Relaxed structures: C2/m Al2O3(100) on P4mm BaTiO3(100)

2 cells of Al2O3(100) on 2 of BaTiO3(100), with [010] along [011]; the film is strained by +1.2% and −2.6% in the plane and +0.7% along its normal. The learned potential PET-MAD placed the film on the substrate, for up to three pairs of terminations. DFT then relaxed up to 6 Å on each side of the interface, with the rest of the substrate held and the rest of the film rigid, and the same atoms of each slab alone.

The interface (32 Al, 10 Ba, 78 O and 10 Ti atoms), relaxed in r2SCAN+rVV10:
130
Lattice="3.9762 4.0379 0 -3.9762 4.0379 0 0 0 56" pbc="T T F"
O -1.995 6.006 7.519
O 1.981 6.006 7.519
Ba 0.01 0.02 7.565
Ba 0.01 4.058 7.565
O -0.008 1.98 9.43
Ti -1.972 2.074 9.412
Ti 2.004 2.074 9.412
O -1.99 3.969 9.422
O 1.986 3.969 9.422
O -0.008 6.018 9.43
Ba 0.004 0.014 11.47
Ba 0.004 4.052 11.47
O -1.99 6.01 11.46
O 1.986 6.01 11.46
O 0 1.974 13.43
Ti -1.988 2.087 13.43
Ti 1.988 2.087 13.43
O -1.988 3.953 13.43
O 1.988 3.953 13.43
O 0 6.012 13.43
Ba 0 0.013 15.418
Ba 0 4.051 15.418
O -1.988 6.012 15.418
O 1.988 6.012 15.418
O 0 1.974 17.406
Ti -1.988 2.087 17.406
Ti 1.988 2.087 17.406
O -1.988 3.953 17.406
O 1.988 3.953 17.406
O 0 6.012 17.406
Ba 0 0.013 19.395
Ba 0 4.051 19.395
O -1.988 6.012 19.395
O 1.988 6.012 19.395
O 0.037 1.969 21.367
Ti -2.042 2.104 21.374
Ti 1.936 2.098 21.367
O -1.971 3.944 21.395
O 2.006 3.939 21.369
O 0.038 6.004 21.398
Ba -0.025 0.044 23.428
O 1.955 1.998 23.368
Ba 0.047 4.02 23.424
O 2.025 5.981 23.364
O -2.01 3.977 25.244
O -0.013 5.996 25.247
Ti -1.982 2.184 25.282
Ti -1.834 6.053 25.282
O -0.103 1.937 25.488
O 1.956 3.864 25.485
O 1.909 1.95 27.313
O 1.952 5.927 27.296
Al -0.039 1.918 27.445
O 0.09 3.781 27.439
Al 1.925 3.963 27.442
O 3.774 4.104 27.468
Al -0.983 4.88 28.257
Al 0.875 7.029 28.265
O -0.074 1.942 29.338
O -2.024 3.92 29.261
O 1.91 3.965 29.338
O -0.039 5.939 29.259
Al 0.939 2.933 30.352
Al 2.93 4.949 30.352
Al -2.093 3.999 31.123
Al -0.106 6.016 31.123
O -1.952 5.857 31.176
O 0.04 7.872 31.172
O -0.139 4.037 31.285
O 1.851 6.054 31.286
O -1.972 3.875 33.055
O 0.016 5.894 33.055
O -0.165 2.051 33.184
Al -0.022 3.909 33.233
O 1.824 4.07 33.184
Al 1.966 5.928 33.233
Al -3.05 4.97 33.986
Al -1.061 6.989 33.986
O -2.016 5.941 34.999
O -0.028 7.96 34.999
O -0.11 4 35.093
O 1.879 6.019 35.093
Al -1.065 2.954 36.106
Al 0.923 4.973 36.106
O 0.026 1.831 36.906
Al 1.871 1.992 36.859
O 2.015 3.85 36.906
Al 3.859 4.011 36.859
O -2.141 4.049 37.037
O -0.152 6.068 37.037
O -1.989 5.911 38.795
O 0 7.93 38.795
O -0.181 4.087 38.924
O 1.807 6.106 38.924
Al -2.026 3.925 38.974
Al -0.038 5.944 38.974
Al 0.91 2.967 39.727
Al 2.899 4.986 39.727
O -0.044 1.919 40.739
O 1.944 3.938 40.739
O -2.114 4.017 40.833
O -0.126 6.036 40.833
Al -1.082 4.989 41.846
Al 0.906 7.008 41.846
Al -0.133 2.009 42.599
O 0.01 3.867 42.646
Al 1.855 4.028 42.599
O 1.998 5.886 42.646
O 1.819 2.047 42.778
O 3.808 4.066 42.778
O -0.017 1.887 44.53
O 1.971 3.906 44.53
O -2.199 4.123 44.633
O -0.211 6.142 44.633
Al -2.049 5.972 44.735
Al -0.061 7.991 44.735
Al -1.104 3.003 45.407
Al 0.884 5.021 45.407
O -0.082 3.984 46.406
O 1.906 6.003 46.406
O 1.863 2.001 46.616
O 3.851 4.02 46.616
Al 0.881 0.98 47.66
Al 2.869 2.999 47.66
Al -0.104 4.002 48.224
Al 1.884 6.021 48.224
O -0.23 2.122 48.491
O -1.973 3.87 48.466
O 1.758 4.141 48.491
O 0.015 5.889 48.466

The strained slab of C2/m Al2O3(100) alone (32 Al and 48 O atoms), relaxed in r2SCAN+rVV10:
80
Lattice="3.9762 4.0379 0 -3.9762 4.0379 0 0 0 34.56" pbc="T T F"
O 1.824 2.051 6.728
O 0.079 3.804 6.704
O 3.812 4.07 6.728
O 2.067 5.823 6.704
Al -0.045 1.921 6.966
Al 1.943 3.94 6.966
Al -1.031 4.944 7.532
Al 0.957 6.963 7.532
O -2.013 3.922 8.574
O -0.024 5.941 8.574
O -0.067 1.938 8.784
O 1.921 3.957 8.784
Al 0.954 2.92 9.783
Al 2.942 4.939 9.783
Al -2.076 3.988 10.458
O -1.925 5.837 10.548
Al -0.088 6.007 10.458
O 0.063 7.856 10.548
O -0.132 4.037 10.658
O 1.856 6.056 10.658
O -1.967 3.878 12.418
O 0.021 5.897 12.418
O -0.159 2.054 12.547
O 1.829 4.073 12.547
Al -0.017 3.911 12.597
Al 1.971 5.93 12.597
Al -3.044 4.972 13.35
Al -1.056 6.991 13.35
O -2.011 5.943 14.362
O -0.023 7.962 14.362
O -0.105 4.003 14.456
O 1.884 6.022 14.456
Al -1.06 2.956 15.469
Al 0.928 4.975 15.469
Al 1.876 1.995 16.222
Al 3.864 4.014 16.222
O 0.032 1.834 16.27
O 2.02 3.853 16.27
O -2.135 4.052 16.401
O -0.147 6.071 16.401
O -1.983 5.913 18.159
O 0.005 7.932 18.159
Al -2.021 3.928 18.337
O -0.176 4.089 18.288
Al -0.033 5.947 18.337
O 1.812 6.108 18.288
Al 0.916 2.97 19.09
Al 2.904 4.989 19.09
O -0.039 1.922 20.102
O 1.949 3.941 20.102
O -2.109 4.019 20.197
O -0.121 6.038 20.197
Al -1.077 4.991 21.209
Al 0.912 7.01 21.209
Al -0.128 2.011 21.962
O 0.015 3.869 22.01
Al 1.86 4.03 21.962
O 2.004 5.888 22.01
O 1.825 2.049 22.141
O 3.813 4.068 22.141
O -0.012 1.89 23.893
O 1.976 3.909 23.893
O -2.194 4.126 23.997
O -0.206 6.145 23.997
Al -2.044 5.975 24.098
Al -0.056 7.994 24.098
Al -1.099 3.005 24.771
Al 0.889 5.024 24.771
O -0.077 3.987 25.769
O 1.911 6.006 25.769
O 1.868 2.004 25.98
O 3.856 4.023 25.98
Al 0.886 0.983 27.024
Al 2.874 3.002 27.024
Al -0.099 4.005 27.587
Al 1.889 6.024 27.587
O -1.968 3.873 27.829
O 0.02 5.892 27.829
O -0.225 2.124 27.855
O 1.763 4.143 27.855

The interface (32 Al, 10 Ba, 78 O and 10 Ti atoms), relaxed in r2SCAN+rVV10:
130
Lattice="3.9762 4.0379 0 -3.9762 4.0379 0 0 0 56" pbc="T T F"
O 0.096 1.929 7.261
O -1.941 3.887 7.282
O 2.035 3.887 7.282
O 0.096 5.967 7.261
Ti -2.064 2.096 7.393
Ti 1.912 2.096 7.393
Ba -0.019 4.047 9.194
Ba 3.957 4.047 9.194
O -1.966 6.004 9.273
O 2.011 6.004 9.273
O 0.048 1.962 11.261
Ti -2.057 2.101 11.278
Ti 1.919 2.101 11.278
O -1.969 3.935 11.263
O 2.007 3.935 11.263
O 0.048 6 11.261
Ba 0 0.013 13.246
Ba 0 4.051 13.246
O -1.988 6.012 13.246
O 1.988 6.012 13.246
O 0 1.974 15.234
Ti -1.988 2.087 15.234
Ti 1.988 2.087 15.234
O -1.988 3.953 15.234
O 1.988 3.953 15.234
O 0 6.012 15.234
Ba 0 0.013 17.223
Ba 0 4.051 17.223
O -1.988 6.012 17.223
O 1.988 6.012 17.223
O 0 1.974 19.21
Ti -1.988 2.087 19.21
Ti 1.988 2.087 19.21
O -1.988 3.953 19.21
O 1.988 3.953 19.21
O 0 6.012 19.21
O 1.984 6.002 21.15
Ba 0.004 0.01 21.179
Ba 0.005 4.049 21.195
O -1.989 6.022 21.229
O 0.02 1.975 23.206
Ti 2.008 2.062 23.156
O 1.978 3.931 23.214
O -1.988 4.001 23.209
O -0.045 6.015 23.211
Ti -1.962 2.084 23.251
O 1.977 6.003 25.024
Ba 0 0.007 25.05
Ba 0.016 4.048 25.207
O -1.985 6.028 25.453
Al -1.991 6.033 27.346
O 2.111 3.932 27.546
O 0.074 1.851 27.552
O -2.117 4.091 27.567
O -0.077 6.17 27.575
Al -0.004 8.05 27.998
Al -0.996 2.988 28.464
Al 1.003 5.028 28.468
O 0.013 3.997 29.468
O 2.004 6.016 29.496
O 1.961 2.01 29.604
O 3.948 4.032 29.733
Al -2.948 5.049 30.662
Al -1.031 6.998 30.661
O -1.882 3.897 31.444
Al -0.046 4.06 31.368
O 0.099 5.908 31.443
Al 1.937 6.085 31.383
O -0.089 2.095 31.559
O 1.892 4.108 31.56
O 0.063 3.95 33.324
O 2.051 5.969 33.324
Al 0.025 1.964 33.502
O 1.871 2.126 33.453
Al 2.013 3.983 33.502
O 3.859 4.144 33.453
Al -1.014 5.044 34.255
Al 0.974 7.063 34.255
O -1.969 3.996 35.267
O 0.019 6.015 35.267
O -0.063 2.056 35.361
O 1.926 4.075 35.361
Al 0.97 3.028 36.374
Al 2.958 5.047 36.374
Al -2.058 4.086 37.127
Al -0.07 6.105 37.127
O -1.915 5.944 37.175
O 0.073 7.963 37.175
O -0.105 4.123 37.306
O 1.883 6.142 37.306
O -1.942 3.966 39.064
O 0.047 5.985 39.064
O -0.134 2.142 39.193
Al 0.009 3.999 39.242
O 1.854 4.161 39.193
Al 1.997 6.018 39.242
Al 0.958 1.022 39.995
Al 2.946 3.042 39.995
O -1.985 6.031 41.008
O 0.003 8.05 41.008
O -0.079 4.091 41.102
O 1.909 6.11 41.102
Al -1.035 3.044 42.114
Al 0.953 5.063 42.114
O 0.057 1.922 42.915
Al 1.902 2.083 42.867
O 2.046 3.941 42.915
Al 3.89 4.102 42.867
O -2.11 4.14 43.046
O -0.122 6.159 43.046
O -1.959 5.999 44.798
O 0.03 8.018 44.798
O -0.164 4.197 44.902
O 1.824 6.216 44.902
Al -2.002 4.027 45.003
Al -0.014 6.046 45.003
Al 0.931 3.077 45.676
Al 2.919 5.096 45.676
O -0.035 2.04 46.674
O 1.953 4.059 46.674
O -2.066 4.094 46.885
O -0.078 6.113 46.885
Al -1.06 5.092 47.929
Al 0.928 7.111 47.929
Al -0.057 2.058 48.492
Al 1.931 4.077 48.492
O 0.062 3.944 48.734
O 2.05 5.963 48.734
O 1.805 2.196 48.76
O 3.793 4.215 48.76
